Relaxed structures from a DFT study of the reaction Cl* + H* → HCl(g) (recombinative desorption) at neighbouring atoms of two dimers in one row (Si-Cl and Si-H) on otherwise H-covered Si(001)-2×1, strained by −1.5% in its plane

They can include metastable forms and reference structures, such as a clean host or a free molecule. Learned potentials proposed many of the starting structures, and made any amorphous part.

A slab (ClH47Si112), relaxed in r2SCAN+rVV10 with the first 64 atoms held:
160
Lattice="15.1441 0 0 0 15.1441 0 0 0 22.5" pbc="T T F"
H 1.893 0.771 6
H 5.679 0.771 6
H 9.465 0.771 6
H 13.251 0.771 6
H 1.893 3.015 6
H 5.679 3.015 6
H 9.465 3.015 6
H 13.251 3.015 6
H 1.893 4.557 6
H 5.679 4.557 6
H 9.465 4.557 6
H 13.251 4.557 6
H 1.893 6.801 6
H 5.679 6.801 6
H 9.465 6.801 6
H 13.251 6.801 6
H 1.893 8.343 6
H 5.679 8.343 6
H 9.465 8.343 6
H 13.251 8.343 6
H 1.893 10.587 6
H 5.679 10.587 6
H 9.465 10.587 6
H 13.251 10.587 6
H 1.893 12.129 6
H 5.679 12.129 6
H 9.465 12.129 6
H 13.251 12.129 6
H 1.893 14.373 6
H 5.679 14.373 6
H 9.465 14.373 6
H 13.251 14.373 6
Si 1.893 1.893 6.98
Si 5.679 1.893 6.98
Si 9.465 1.893 6.98
Si 13.251 1.893 6.98
Si 1.893 5.679 6.98
Si 5.679 5.679 6.98
Si 9.465 5.679 6.98
Si 13.251 5.679 6.98
Si 1.893 9.465 6.98
Si 5.679 9.465 6.98
Si 9.465 9.465 6.98
Si 13.251 9.465 6.98
Si 1.893 13.251 6.98
Si 5.679 13.251 6.98
Si 9.465 13.251 6.98
Si 13.251 13.251 6.98
Si 0 1.893 8.354
Si 3.786 1.893 8.354
Si 7.572 1.893 8.354
Si 11.358 1.893 8.354
Si 0 5.679 8.354
Si 3.786 5.679 8.354
Si 7.572 5.679 8.354
Si 11.358 5.679 8.354
Si 0 9.465 8.354
Si 3.786 9.465 8.354
Si 7.572 9.465 8.354
Si 11.358 9.465 8.354
Si 0 13.251 8.354
Si 3.786 13.251 8.354
Si 7.572 13.251 8.354
Si 11.358 13.251 8.354
Si 3.819 0 9.726
Si 7.54 0 9.726
Si 11.39 0 9.726
Si 15.112 0 9.726
Si 3.817 3.786 9.725
Si 7.539 3.786 9.726
Si 11.391 3.786 9.726
Si 15.112 3.786 9.726
Si 3.818 7.572 9.725
Si 7.539 7.572 9.725
Si 11.393 7.572 9.725
Si 15.113 7.572 9.726
Si 3.817 11.359 9.725
Si 7.539 11.358 9.726
Si 11.391 11.358 9.726
Si 15.112 11.358 9.726
Si 1.893 0 11.02
Si 9.465 0 11.021
Si 1.893 3.786 11.021
Si 9.465 3.786 11.02
Si 1.893 7.572 11.021
Si 9.466 7.572 11.017
Si 1.893 11.358 11.021
Si 9.465 11.358 11.02
Si 5.679 0 11.179
Si 13.251 0 11.178
Si 5.677 3.784 11.175
Si 13.252 3.786 11.178
Si 5.678 7.572 11.176
Si 13.252 7.572 11.178
Si 5.677 11.36 11.175
Si 13.252 11.359 11.177
Si 1.893 1.893 12.355
Si 9.465 1.893 12.356
Si 1.895 5.679 12.356
Si 9.47 5.682 12.354
Si 1.894 9.465 12.355
Si 9.47 9.463 12.354
Si 1.893 13.251 12.355
Si 9.465 13.251 12.356
Si 5.679 1.893 12.591
Si 13.251 1.893 12.591
Si 5.673 5.677 12.585
Si 13.255 5.678 12.59
Si 5.672 9.467 12.585
Si 13.255 9.466 12.59
Si 5.679 13.251 12.591
Si 13.251 13.251 12.591
Si 7.666 5.668 13.842
Si 7.666 9.476 13.842
Si 0.1 1.893 13.854
Si 3.686 1.893 13.854
Si 7.671 1.895 13.855
Si 11.259 1.894 13.854
Si 0.102 5.679 13.854
Si 3.686 5.68 13.857
Si 11.264 5.678 13.854
Si 0.102 9.465 13.854
Si 3.686 9.465 13.857
Si 11.264 9.467 13.855
Si 7.671 13.249 13.855
Si 0.1 13.251 13.854
Si 3.686 13.251 13.854
Si 11.259 13.251 13.854
Si 0.692 0 15.096
Si 3.094 0 15.096
Si 8.263 0 15.096
Si 10.665 0 15.096
Si 0.693 3.786 15.096
Si 3.095 3.786 15.098
Si 8.265 3.787 15.101
Si 10.667 3.787 15.098
Si 0.695 7.572 15.096
Si 3.097 7.572 15.101
Si 8.27 7.572 15.055
Si 10.674 7.572 15.093
Si 0.693 11.358 15.096
Si 3.095 11.359 15.097
Si 8.265 11.357 15.1
Si 10.666 11.358 15.098
H 0.135 0 16.48
H 3.651 0.001 16.481
H 7.707 -0.001 16.481
H 11.222 0.001 16.481
H 0.134 3.786 16.48
H 3.652 3.785 16.482
H 7.703 3.792 16.482
H 11.225 3.788 16.482
H 0.135 7.572 16.48
H 3.652 7.573 16.485
H 11.19 7.573 16.493
H 0.135 11.357 16.481
H 3.653 11.359 16.481
H 7.702 11.352 16.482
H 11.224 11.357 16.482
Cl 7.471 7.571 16.98

A slab (H46Si112), relaxed in r2SCAN+rVV10 with the first 64 atoms held:
158
Lattice="15.1441 0 0 0 15.1441 0 0 0 22.5" pbc="T T F"
H 1.893 0.771 6
H 5.679 0.771 6
H 9.465 0.771 6
H 13.251 0.771 6
H 1.893 3.015 6
H 5.679 3.015 6
H 9.465 3.015 6
H 13.251 3.015 6
H 1.893 4.557 6
H 5.679 4.557 6
H 9.465 4.557 6
H 13.251 4.557 6
H 1.893 6.801 6
H 5.679 6.801 6
H 9.465 6.801 6
H 13.251 6.801 6
H 1.893 8.343 6
H 5.679 8.343 6
H 9.465 8.343 6
H 13.251 8.343 6
H 1.893 10.587 6
H 5.679 10.587 6
H 9.465 10.587 6
H 13.251 10.587 6
H 1.893 12.129 6
H 5.679 12.129 6
H 9.465 12.129 6
H 13.251 12.129 6
H 1.893 14.373 6
H 5.679 14.373 6
H 9.465 14.373 6
H 13.251 14.373 6
Si 1.893 1.893 6.98
Si 5.679 1.893 6.98
Si 9.465 1.893 6.98
Si 13.251 1.893 6.98
Si 1.893 5.679 6.98
Si 5.679 5.679 6.98
Si 9.465 5.679 6.98
Si 13.251 5.679 6.98
Si 1.893 9.465 6.98
Si 5.679 9.465 6.98
Si 9.465 9.465 6.98
Si 13.251 9.465 6.98
Si 1.893 13.251 6.98
Si 5.679 13.251 6.98
Si 9.465 13.251 6.98
Si 13.251 13.251 6.98
Si 0 1.893 8.354
Si 3.786 1.893 8.354
Si 7.572 1.893 8.354
Si 11.358 1.893 8.354
Si 0 5.679 8.354
Si 3.786 5.679 8.354
Si 7.572 5.679 8.354
Si 11.358 5.679 8.354
Si 0 9.465 8.354
Si 3.786 9.465 8.354
Si 7.572 9.465 8.354
Si 11.358 9.465 8.354
Si 0 13.251 8.354
Si 3.786 13.251 8.354
Si 7.572 13.251 8.354
Si 11.358 13.251 8.354
Si 3.818 0.001 9.723
Si 7.541 0 9.723
Si 11.399 0.002 9.717
Si 15.114 0.001 9.723
Si 3.818 3.785 9.723
Si 7.541 3.786 9.723
Si 11.399 3.784 9.717
Si 15.114 3.785 9.723
Si 3.817 7.573 9.725
Si 7.544 7.575 9.732
Si 11.378 7.578 9.736
Si 15.108 7.572 9.724
Si 3.817 11.357 9.725
Si 7.544 11.355 9.732
Si 11.378 11.353 9.736
Si 15.108 11.359 9.724
Si 1.894 0 11.019
Si 9.474 0.005 11.003
Si 1.894 3.786 11.019
Si 9.474 3.78 11.003
Si 1.89 7.571 11.018
Si 1.89 11.359 11.018
Si 9.454 7.591 11.053
Si 9.455 11.338 11.052
Si 5.678 0.003 11.172
Si 13.256 0.001 11.172
Si 5.679 3.783 11.172
Si 13.256 3.785 11.172
Si 5.677 7.573 11.177
Si 13.249 7.572 11.177
Si 5.677 11.357 11.176
Si 13.249 11.358 11.177
Si 9.47 1.893 12.345
Si 9.475 5.671 12.336
Si 9.476 13.258 12.337
Si 1.895 1.893 12.353
Si 1.894 5.679 12.354
Si 1.886 9.465 12.351
Si 1.894 13.251 12.353
Si 9.465 9.465 12.45
Si 5.682 1.893 12.588
Si 13.253 1.893 12.587
Si 5.675 5.677 12.58
Si 13.254 5.675 12.585
Si 5.66 9.465 12.592
Si 13.255 9.465 12.592
Si 5.674 13.253 12.579
Si 13.254 13.255 12.584
Si 7.677 1.893 13.847
Si 11.26 1.893 13.848
Si 7.673 5.667 13.817
Si 11.263 5.678 13.84
Si 7.672 13.264 13.818
Si 11.264 13.253 13.84
Si 0.101 1.893 13.851
Si 3.689 1.893 13.851
Si 0.099 5.678 13.851
Si 3.688 5.679 13.852
Si 0.099 9.465 13.855
Si 3.672 9.465 13.852
Si 7.594 9.464 13.941
Si 11.3 9.464 13.897
Si 0.099 13.253 13.85
Si 3.688 13.251 13.852
Si 8.279 7.55 15.028
Si 8.284 11.381 15.018
Si 0.693 0 15.093
Si 3.096 0.001 15.093
Si 0.694 3.786 15.093
Si 3.096 3.786 15.093
Si 8.266 3.79 15.086
Si 10.667 3.789 15.088
Si 0.691 7.57 15.094
Si 3.093 7.57 15.096
Si 10.673 7.561 15.094
Si 0.69 11.361 15.094
Si 3.092 11.36 15.096
Si 10.677 11.369 15.093
Si 8.266 15.14 15.086
Si 10.667 15.141 15.088
H 0.136 0 16.478
H 3.652 0.001 16.478
H 0.136 3.785 16.478
H 3.652 3.786 16.478
H 7.705 3.795 16.469
H 11.225 3.789 16.472
H 11.203 7.516 16.488
H 0.132 7.569 16.478
H 3.652 7.575 16.479
H 0.132 11.361 16.478
H 3.651 11.357 16.479
H 11.205 11.415 16.488
H 7.705 15.134 16.469
H 11.225 15.141 16.472

A slab (H46Si112), relaxed in r2SCAN+rVV10 with the first 64 atoms held:
158
Lattice="15.1441 0 0 0 15.1441 0 0 0 22.5" pbc="T T F"
H 1.893 0.771 6
H 5.679 0.771 6
H 9.465 0.771 6
H 13.251 0.771 6
H 1.893 3.015 6
H 5.679 3.015 6
H 9.465 3.015 6
H 13.251 3.015 6
H 1.893 4.557 6
H 5.679 4.557 6
H 9.465 4.557 6
H 13.251 4.557 6
H 1.893 6.801 6
H 5.679 6.801 6
H 9.465 6.801 6
H 13.251 6.801 6
H 1.893 8.343 6
H 5.679 8.343 6
H 9.465 8.343 6
H 13.251 8.343 6
H 1.893 10.587 6
H 5.679 10.587 6
H 9.465 10.587 6
H 13.251 10.587 6
H 1.893 12.129 6
H 5.679 12.129 6
H 9.465 12.129 6
H 13.251 12.129 6
H 1.893 14.373 6
H 5.679 14.373 6
H 9.465 14.373 6
H 13.251 14.373 6
Si 1.893 1.893 6.98
Si 5.679 1.893 6.98
Si 9.465 1.893 6.98
Si 13.251 1.893 6.98
Si 1.893 5.679 6.98
Si 5.679 5.679 6.98
Si 9.465 5.679 6.98
Si 13.251 5.679 6.98
Si 1.893 9.465 6.98
Si 5.679 9.465 6.98
Si 9.465 9.465 6.98
Si 13.251 9.465 6.98
Si 1.893 13.251 6.98
Si 5.679 13.251 6.98
Si 9.465 13.251 6.98
Si 13.251 13.251 6.98
Si 0 1.893 8.354
Si 3.786 1.893 8.354
Si 7.572 1.893 8.354
Si 11.358 1.893 8.354
Si 0 5.679 8.354
Si 3.786 5.679 8.354
Si 7.572 5.679 8.354
Si 11.358 5.679 8.354
Si 0 9.465 8.354
Si 3.786 9.465 8.354
Si 7.572 9.465 8.354
Si 11.358 9.465 8.354
Si 0 13.251 8.354
Si 3.786 13.251 8.354
Si 7.572 13.251 8.354
Si 11.358 13.251 8.354
Si 3.819 0 9.725
Si 7.541 0 9.725
Si 11.394 0 9.723
Si 15.113 0 9.725
Si 3.818 3.786 9.725
Si 7.541 3.786 9.725
Si 11.394 3.785 9.723
Si 15.113 3.786 9.725
Si 3.817 7.572 9.725
Si 7.541 7.573 9.728
Si 11.386 7.573 9.73
Si 15.11 7.572 9.725
Si 3.817 11.358 9.725
Si 7.541 11.357 9.728
Si 11.386 11.357 9.73
Si 15.11 11.358 9.725
Si 1.894 0 11.019
Si 9.469 0.002 11.015
Si 1.894 3.786 11.019
Si 9.469 3.785 11.015
Si 1.892 7.572 11.019
Si 9.461 7.576 11.032
Si 1.892 11.358 11.019
Si 9.461 11.354 11.032
Si 5.679 0.001 11.175
Si 13.253 0.001 11.175
Si 5.679 3.785 11.175
Si 13.253 3.785 11.175
Si 5.678 7.572 11.177
Si 13.25 7.572 11.177
Si 5.678 11.358 11.177
Si 13.25 11.359 11.177
Si 1.894 1.893 12.354
Si 9.468 1.893 12.35
Si 1.893 5.679 12.354
Si 9.468 5.676 12.353
Si 1.89 9.465 12.353
Si 9.464 9.465 12.383
Si 1.893 13.251 12.354
Si 9.469 13.254 12.353
Si 5.68 1.893 12.589
Si 13.252 1.893 12.589
Si 5.675 5.678 12.586
Si 13.252 5.676 12.588
Si 5.67 9.465 12.588
Si 13.252 9.465 12.59
Si 5.675 13.252 12.586
Si 13.253 13.254 12.588
Si 7.674 1.893 13.848
Si 7.666 5.669 13.845
Si 7.666 13.261 13.845
Si 0.1 1.893 13.852
Si 3.687 1.893 13.852
Si 11.259 1.893 13.851
Si 0.099 5.678 13.852
Si 3.686 5.679 13.853
Si 11.262 5.676 13.851
Si 0.098 9.465 13.853
Si 3.681 9.465 13.853
Si 7.642 9.465 13.877
Si 11.271 9.465 13.865
Si 0.099 13.252 13.852
Si 3.686 13.251 13.853
Si 11.262 13.254 13.851
Si 8.281 11.369 15.05
Si 0.692 0 15.094
Si 3.094 0 15.095
Si 8.265 0.003 15.093
Si 10.666 0.001 15.094
Si 0.692 3.786 15.094
Si 3.094 3.786 15.095
Si 8.265 3.783 15.094
Si 10.666 3.785 15.094
Si 0.691 7.571 15.094
Si 3.093 7.572 15.095
Si 8.28 7.561 15.05
Si 10.674 7.567 15.095
Si 0.691 11.359 15.094
Si 3.093 11.359 15.095
Si 10.674 11.363 15.095
H 0.135 0 16.479
H 3.652 0 16.479
H 7.706 0.004 16.477
H 11.223 0.003 16.479
H 0.135 3.785 16.479
H 3.651 3.787 16.479
H 7.706 3.781 16.477
H 11.223 3.784 16.479
H 0.133 7.571 16.479
H 3.65 7.573 16.48
H 11.222 7.557 16.483
H 0.133 11.359 16.479
H 3.65 11.358 16.48
H 11.222 11.374 16.482

A slab (H46Si112), relaxed in r2SCAN+rVV10 with the first 64 atoms held:
158
Lattice="15.1441 0 0 0 15.1441 0 0 0 22.5" pbc="T T F"
H 1.893 0.771 6
H 5.679 0.771 6
H 9.465 0.771 6
H 13.251 0.771 6
H 1.893 3.015 6
H 5.679 3.015 6
H 9.465 3.015 6
H 13.251 3.015 6
H 1.893 4.557 6
H 5.679 4.557 6
H 9.465 4.557 6
H 13.251 4.557 6
H 1.893 6.801 6
H 5.679 6.801 6
H 9.465 6.801 6
H 13.251 6.801 6
H 1.893 8.343 6
H 5.679 8.343 6
H 9.465 8.343 6
H 13.251 8.343 6
H 1.893 10.587 6
H 5.679 10.587 6
H 9.465 10.587 6
H 13.251 10.587 6
H 1.893 12.129 6
H 5.679 12.129 6
H 9.465 12.129 6
H 13.251 12.129 6
H 1.893 14.373 6
H 5.679 14.373 6
H 9.465 14.373 6
H 13.251 14.373 6
Si 1.893 1.893 6.98
Si 5.679 1.893 6.98
Si 9.465 1.893 6.98
Si 13.251 1.893 6.98
Si 1.893 5.679 6.98
Si 5.679 5.679 6.98
Si 9.465 5.679 6.98
Si 13.251 5.679 6.98
Si 1.893 9.465 6.98
Si 5.679 9.465 6.98
Si 9.465 9.465 6.98
Si 13.251 9.465 6.98
Si 1.893 13.251 6.98
Si 5.679 13.251 6.98
Si 9.465 13.251 6.98
Si 13.251 13.251 6.98
Si 0 1.893 8.354
Si 3.786 1.893 8.354
Si 7.572 1.893 8.354
Si 11.358 1.893 8.354
Si 0 5.679 8.354
Si 3.786 5.679 8.354
Si 7.572 5.679 8.354
Si 11.358 5.679 8.354
Si 0 9.465 8.354
Si 3.786 9.465 8.354
Si 7.572 9.465 8.354
Si 11.358 9.465 8.354
Si 0 13.251 8.354
Si 3.786 13.251 8.354
Si 7.572 13.251 8.354
Si 11.358 13.251 8.354
Si 3.823 0 9.729
Si 7.54 0 9.726
Si 11.394 0.002 9.723
Si 15.112 0 9.726
Si 3.813 3.785 9.719
Si 7.539 3.786 9.721
Si 11.401 3.785 9.718
Si 15.116 3.785 9.722
Si 3.822 7.576 9.726
Si 7.545 7.574 9.727
Si 11.397 7.575 9.723
Si 15.115 7.573 9.725
Si 11.368 11.348 9.746
Si 3.81 11.36 9.723
Si 7.533 11.354 9.733
Si 15.105 11.36 9.724
Si 1.895 0 11.019
Si 1.894 3.786 11.02
Si 9.473 3.758 11
Si 1.896 7.576 11.02
Si 9.474 7.575 11.02
Si 1.886 11.364 11.018
Si 9.469 15.129 11.012
Si 9.437 11.332 11.064
Si 5.673 3.779 11.162
Si 13.259 3.782 11.172
Si 5.686 7.592 11.178
Si 13.256 7.581 11.178
Si 5.666 11.378 11.175
Si 13.246 11.367 11.177
Si 5.684 15.142 11.185
Si 13.252 15.141 11.178
Si 9.468 1.879 12.349
Si 9.499 5.662 12.315
Si 1.895 1.893 12.353
Si 1.898 5.681 12.351
Si 9.462 9.414 12.437
Si 1.89 9.471 12.352
Si 9.452 13.249 12.361
Si 1.893 13.254 12.358
Si 5.681 1.899 12.589
Si 13.254 1.892 12.588
Si 5.654 5.68 12.554
Si 13.273 5.678 12.574
Si 5.668 9.491 12.59
Si 13.258 9.478 12.591
Si 5.702 13.257 12.609
Si 13.237 13.253 12.599
Si 7.676 1.91 13.85
Si 11.261 1.886 13.849
Si 7.656 5.661 13.777
Si 11.285 5.673 13.828
Si 0.102 1.894 13.852
Si 3.689 1.893 13.851
Si 0.109 5.681 13.852
Si 3.687 5.682 13.854
Si 0.102 9.473 13.855
Si 3.679 9.48 13.853
Si 11.294 9.523 13.889
Si 7.592 9.682 13.95
Si 7.692 13.215 13.879
Si 11.241 13.238 13.858
Si 0.094 13.255 13.851
Si 3.693 13.254 13.85
Si 8.385 7.665 14.648
Si 0.694 0.001 15.094
Si 3.096 0 15.094
Si 8.251 0.005 15.084
Si 0.696 3.787 15.093
Si 3.097 3.786 15.093
Si 8.287 3.815 15.082
Si 10.685 3.793 15.083
Si 0.698 7.577 15.092
Si 3.101 7.58 15.091
Si 10.725 7.586 15.051
Si 0.69 11.366 15.098
Si 3.092 11.369 15.101
Si 10.586 11.382 15.13
Si 10.654 15.142 15.092
Si 8.164 11.446 15.372
H 0.137 0.005 16.479
H 3.652 0.005 16.479
H 7.705 0.023 16.474
H 11.215 0.007 16.475
H 0.139 3.791 16.478
H 3.656 3.79 16.478
H 11.233 3.805 16.47
H 7.713 3.851 16.459
H 11.073 7.523 16.5
H 0.144 7.572 16.478
H 3.657 7.578 16.475
H 0.128 11.361 16.481
H 3.651 11.362 16.484
H 11.257 11.389 16.464

A slab (H46Si112), relaxed in r2SCAN+rVV10 with the first 64 atoms held:
158
Lattice="15.1441 0 0 0 15.1441 0 0 0 22.5" pbc="T T F"
H 1.893 0.771 6
H 5.679 0.771 6
H 9.465 0.771 6
H 13.251 0.771 6
H 1.893 3.015 6
H 5.679 3.015 6
H 9.465 3.015 6
H 13.251 3.015 6
H 1.893 4.557 6
H 5.679 4.557 6
H 9.465 4.557 6
H 13.251 4.557 6
H 1.893 6.801 6
H 5.679 6.801 6
H 9.465 6.801 6
H 13.251 6.801 6
H 1.893 8.343 6
H 5.679 8.343 6
H 9.465 8.343 6
H 13.251 8.343 6
H 1.893 10.587 6
H 5.679 10.587 6
H 9.465 10.587 6
H 13.251 10.587 6
H 1.893 12.129 6
H 5.679 12.129 6
H 9.465 12.129 6
H 13.251 12.129 6
H 1.893 14.373 6
H 5.679 14.373 6
H 9.465 14.373 6
H 13.251 14.373 6
Si 1.893 1.893 6.98
Si 5.679 1.893 6.98
Si 9.465 1.893 6.98
Si 13.251 1.893 6.98
Si 1.893 5.679 6.98
Si 5.679 5.679 6.98
Si 9.465 5.679 6.98
Si 13.251 5.679 6.98
Si 1.893 9.465 6.98
Si 5.679 9.465 6.98
Si 9.465 9.465 6.98
Si 13.251 9.465 6.98
Si 1.893 13.251 6.98
Si 5.679 13.251 6.98
Si 9.465 13.251 6.98
Si 13.251 13.251 6.98
Si 0 1.893 8.354
Si 3.786 1.893 8.354
Si 7.572 1.893 8.354
Si 11.358 1.893 8.354
Si 0 5.679 8.354
Si 3.786 5.679 8.354
Si 7.572 5.679 8.354
Si 11.358 5.679 8.354
Si 0 9.465 8.354
Si 3.786 9.465 8.354
Si 7.572 9.465 8.354
Si 11.358 9.465 8.354
Si 0 13.251 8.354
Si 3.786 13.251 8.354
Si 7.572 13.251 8.354
Si 11.358 13.251 8.354
Si 3.814 0.001 9.719
Si 7.539 0.001 9.721
Si 11.402 0.001 9.718
Si 15.116 0.001 9.722
Si 3.823 3.786 9.729
Si 7.54 3.786 9.726
Si 11.394 3.784 9.723
Si 15.112 3.786 9.726
Si 3.81 7.57 9.723
Si 7.533 7.576 9.733
Si 11.368 7.583 9.746
Si 15.105 7.57 9.725
Si 3.822 11.354 9.726
Si 7.545 11.356 9.727
Si 11.398 11.355 9.723
Si 15.115 11.357 9.724
Si 1.894 0 11.02
Si 9.473 0.03 11
Si 1.894 3.786 11.019
Si 9.468 3.802 11.012
Si 1.886 7.566 11.018
Si 1.896 11.354 11.02
Si 9.474 11.356 11.019
Si 9.436 7.599 11.064
Si 5.673 0.007 11.162
Si 13.259 0.004 11.172
Si 5.684 3.788 11.184
Si 13.251 3.789 11.178
Si 5.666 7.552 11.175
Si 13.246 7.563 11.177
Si 5.686 11.338 11.178
Si 13.256 11.349 11.178
Si 9.468 1.908 12.35
Si 9.5 13.269 12.313
Si 1.895 1.893 12.353
Si 1.893 5.676 12.358
Si 9.452 5.682 12.361
Si 1.89 9.459 12.352
Si 9.463 9.518 12.439
Si 1.898 13.249 12.351
Si 5.681 1.887 12.589
Si 13.254 1.894 12.588
Si 5.701 5.673 12.608
Si 13.237 5.676 12.6
Si 5.668 9.439 12.59
Si 13.258 9.452 12.591
Si 5.654 13.25 12.554
Si 13.273 13.251 12.574
Si 7.675 1.874 13.85
Si 11.261 1.9 13.849
Si 7.657 13.267 13.775
Si 11.285 13.258 13.828
Si 0.101 1.892 13.852
Si 3.689 1.893 13.851
Si 0.094 5.675 13.852
Si 3.693 5.676 13.85
Si 7.691 5.712 13.878
Si 11.241 5.692 13.859
Si 11.295 9.407 13.889
Si 0.103 9.457 13.855
Si 3.679 9.451 13.853
Si 0.109 13.249 13.852
Si 3.688 13.248 13.854
Si 7.592 9.246 13.951
Si 8.388 11.262 14.645
Si 0.696 -0.001 15.093
Si 3.097 0 15.094
Si 0.694 3.785 15.095
Si 3.096 3.786 15.094
Si 8.25 3.779 15.085
Si 10.654 3.788 15.092
Si 10.587 7.549 15.13
Si 0.691 7.564 15.098
Si 3.092 7.561 15.101
Si 10.727 11.345 15.051
Si 0.698 11.353 15.092
Si 3.101 11.35 15.091
Si 8.287 15.113 15.082
Si 10.685 15.138 15.083
Si 8.165 7.481 15.37
H 0.136 3.78 16.479
H 3.652 3.782 16.479
H 7.704 3.762 16.475
H 11.215 3.78 16.475
H 11.257 7.543 16.465
H 0.129 7.568 16.481
H 3.651 7.569 16.484
H 0.144 11.358 16.478
H 3.657 11.353 16.476
H 11.073 11.408 16.5
H 0.138 15.139 16.478
H 3.655 15.141 16.478
H 7.714 15.076 16.458
H 11.234 15.125 16.47
